Relaxed structures from a DFT study of an O vacancy near the interface of amorphous Al2O3 on amorphous InGaZnO4

They can include metastable forms and reference structures, such as a clean host or a free molecule. Learned potentials proposed many of the starting structures, and made any amorphous part.

A reaction's end (Al52Ga20HIn20O157Zn20, charge +1), relaxed in HSE06:
270
Lattice="11 0 0 0 11 0 0 0 25.6374" pbc="T T T"
O 7.587 9.47 0.21
O 0.298 9.924 0.166
Ga 8.317 3.747 0.297
In 2.589 3.974 0.465
O 5.692 7.181 0.603
Zn 7.006 0.251 0.745
Zn 3.607 0.599 0.722
Ga 5.698 5.307 1.048
O 8.968 5.341 1.034
In 9.428 9.116 1.021
In 10.944 6.159 1.136
In 3.585 7.515 1.096
O 1.415 7.736 1.114
O 5.876 3.267 1.151
O 3.848 5.396 1.289
O 9.12 2.707 1.61
Zn 0.032 2.922 1.627
O 0.393 0.976 1.696
O 3.071 2.254 1.66
O 3.317 9.919 1.689
Zn 1.445 9.688 1.785
O 0.918 4.549 2.156
O 5.814 0.382 2.355
O 8.736 10.659 2.372
O 9.634 7.56 2.48
Ga 5.804 2.203 2.577
O 6.378 5.62 2.834
Zn 8.415 5.841 2.88
Ga 10.298 0.363 3.023
O 4.261 7.734 3.084
O 0.334 9.773 3.408
Ga 2.837 2.127 3.454
Zn 8.867 2.951 3.506
In 4.197 9.95 3.558
O 1.067 6.788 3.72
O 7.156 2.202 3.83
O 4.587 2.8 3.858
Ga 10.703 8.007 3.912
Zn 4.96 4.798 3.963
Ga 1.335 4.948 3.954
In 7.304 10.993 4.083
O 9.311 4.653 4.232
O 1.536 3.081 4.253
Zn 2.88 7.186 4.34
In 6.008 7.404 4.273
O 2.886 0.533 4.388
O 10.057 1.511 4.428
O 5.981 9.446 4.383
O 3.181 5.241 4.593
O 7.876 7.021 5.006
Zn 1.452 10.165 4.982
O 2.951 8.961 5.108
O 8.684 10.14 5.399
Ga 5.734 2.575 5.455
O 6.183 4.374 5.528
Zn 0.133 2.992 5.622
O 10.626 8.232 5.69
O 6.313 0.901 5.779
O 0.849 4.988 5.903
In 8.256 5.133 5.926
O 4.97 6.954 6.087
In 9.665 0.59 6.429
Zn 2.849 1.061 6.471
O 4.148 2.583 6.539
In 2.747 4.233 6.467
In 8.633 8.364 6.572
O 0.676 10.824 6.621
Zn 0.294 6.666 6.683
In 3.906 8.483 6.942
O 1.557 2.499 7.03
O 9.772 2.635 7.009
O 9.408 6.409 7.275
O 4.008 10.65 7.289
Zn 5.672 5.582 7.362
O 1.792 7.843 7.503
In 6.242 0.027 7.612
O 6.861 8.997 7.636
O 7.471 4.574 7.807
Ga 0.755 9.385 7.768
O 8.274 0.608 8.022
O 4.01 4.684 8.093
O 10.055 9.037 8.394
O 6.032 2.024 8.504
In 8.079 2.693 8.52
Ga 4.377 2.839 8.477
In 0.249 2.654 8.67
Zn 8.753 5.596 8.941
O 4.143 8.609 9.033
Ga 3.638 10.575 9.15
O 5.903 6.395 9.226
O 1.809 9.945 9.275
O 3.314 1.485 9.352
Zn 2.334 7.861 9.531
O 9.644 3.884 9.553
In 6.357 8.449 9.595
O 10.464 1.091 9.796
O 1.7 3.655 9.764
O 5.393 10.685 9.916
O 0.542 7.018 10.026
Ga 10.037 8.081 9.994
In 8.629 10.876 10.055
Ga 4.723 5.359 10.176
O 8.48 7.091 10.181
O 4.595 3.492 10.369
Zn 5.914 1.697 10.558
O 7.861 1.914 10.589
Zn 0.783 10.94 10.566
O 3.169 6.401 10.666
Ga 2.85 2.614 10.879
In 1.265 5.314 10.854
O 10.389 9.373 11.333
In 9.399 3.026 11.53
O 1.78 1.247 11.665
Zn 7.58 6.331 11.784
O 3.183 9.201 11.801
O 5.42 5.984 11.91
Ga 4.216 7.521 11.936
Zn 4.819 10.372 11.865
O 5.78 8.63 12.056
O 0.029 4.246 12.185
O 4.995 1.232 12.262
O 2.717 3.984 12.323
O 8.098 4.534 12.282
O 9.982 1.308 12.825
Ga 9.954 8.665 12.977
O 8.291 7.754 13.069
Ga 0.793 1.052 13.201
Zn 4.124 5.064 13.247
Al 1.279 3.896 13.346
Ga 2.25 8.941 13.369
O 3.366 7.199 13.538
O 0.632 7.877 13.464
Ga 5.654 2.003 13.731
Al 7.276 4.101 13.722
Ga 6.731 8.556 13.699
O 5.525 3.844 13.816
O 7.533 2.332 13.936
O 1.371 10.531 13.992
O 6.703 10.365 14.138
In 8.682 0.629 14.308
O 1.118 2.472 14.29
O 1.455 5.19 14.448
O 9.612 9.753 14.43
Al 0.791 6.752 14.832
O 7.438 5.42 14.918
O 3.161 9.203 15.06
O 5.809 7.634 15.165
O 4.159 5.68 15.383
Al 3.753 7.507 15.361
O 5.246 1.404 15.45
O 10.204 7.025 15.537
Al 1.937 10.31 15.736
Al 6.212 10.94 15.749
Al 5.844 5.604 15.81
O 3.028 3.349 15.901
Al 9.878 8.809 15.908
Al 2.507 5.07 16.008
Al 8.585 6.365 16.017
O 2.074 6.934 16.008
Al 1.387 2.489 16.101
O 10.438 1.821 16.198
O 7.885 0.233 16.275
O 8.245 8.164 16.294
O 2.118 0.917 16.365
Al 4.539 2.707 16.512
O 0.412 9.564 16.451
H 10.276 0.977 16.628
O 0.532 4.036 16.609
O 5.774 4.004 16.744
O 5.543 9.719 16.772
Al 6.546 8.183 16.876
Al 9.858 3.396 16.991
O 8.913 4.926 17.006
O 8.112 2.659 17.314
O 6.778 6.317 17.253
O 4.127 7.629 17.307
Al 7.315 4.179 17.6
O 2.712 10.051 17.67
O 2.598 5.148 17.812
Al 7.936 1.023 17.855
Al 4.234 9.277 17.87
O 4.246 1.843 17.996
Al 2.585 0.939 18.23
O 1.474 2.418 18.227
Al 2.791 6.83 18.239
Al 0.963 9.466 18.179
Al 1.183 4.25 18.484
O 1.399 7.827 18.599
O 6.486 0.441 18.653
O 9.43 0.695 18.748
O 6.795 8.427 18.659
O 10.245 8.976 18.717
O 10.179 3.311 18.75
O 0.075 5.598 18.875
O 0.899 0.101 18.966
Al 10.949 1.726 19.042
Al 7.238 6.714 19.096
O 7.502 4.646 19.294
O 8.961 6.705 19.306
Al 10.726 7.3 19.301
Al 9.455 4.931 19.372
Al 5.102 1.396 19.528
O 4.603 9.277 19.628
Al 9.546 10.203 19.738
Al 6.421 9.872 19.813
O 3.355 0.724 19.944
O 3.512 6.699 19.893
O 1.907 4.198 20.286
O 5.985 6.302 20.28
O 5.996 2.722 20.448
O 8.027 10.142 20.521
O 0.514 1.806 20.704
Al 4.896 7.678 20.717
Al 6.154 4.55 20.776
Al 1.048 0.073 20.864
O 5.613 0.265 20.908
O 2.071 9.617 20.859
Al 2.983 5.431 20.982
O 0.104 7.35 21.028
Al 3.786 10.288 21.031
O 9.789 4.646 21.064
O 10.461 10.349 21.183
O 6.285 8.688 21.404
Al 1.414 3.022 21.508
O 4.396 4.515 21.597
Al 6.611 1.596 21.829
Al 1.659 8.079 21.777
Al 0.113 5.714 21.897
O 3.71 8.285 21.973
O 1.92 6.258 22.126
Al 7.617 9.574 22.154
O 8.262 2.303 22.252
O 7.184 4.826 22.284
Al 8.83 4.129 22.443
O 2.754 2.394 22.508
O 1.104 0.276 22.657
O 0.594 4.016 22.666
O 3.92 10.886 22.8
Al 4.182 3.345 22.916
O 7.031 0.071 23.021
O 9.074 9.037 23.026
Al 10.63 10.17 22.96
O 5.635 2.36 23.128
O 9.858 5.891 23.183
O 0.755 8.722 23.276
Al 2.546 0.82 23.363
O 5.042 6.432 23.52
Al 4.19 7.915 23.62
Al 6.585 5.752 23.688
Al 9.314 7.425 23.793
Al 5.402 10.826 23.78
Al 8.714 1.687 23.87
O 10.019 0.526 24.183
O 9.344 3.507 24.169
O 7.601 7.138 24.179
O 5.423 9.108 24.219
Al 0.114 3.978 24.325
O 4.09 3.477 24.674
O 2.887 8.075 24.77
O 2.206 0.59 25.025
Al 5.75 2.649 25.018
Al 1.083 8.369 25.015
O 6.71 4.596 25.057
O 5.242 0.815 25.25
O 7.537 1.96 25.186
O 1.023 5.179 25.207
Al 6.594 8.207 25.188
O 0.604 2.611 25.323
O 10.277 7.671 25.259
Al 0.476 0.776 25.48
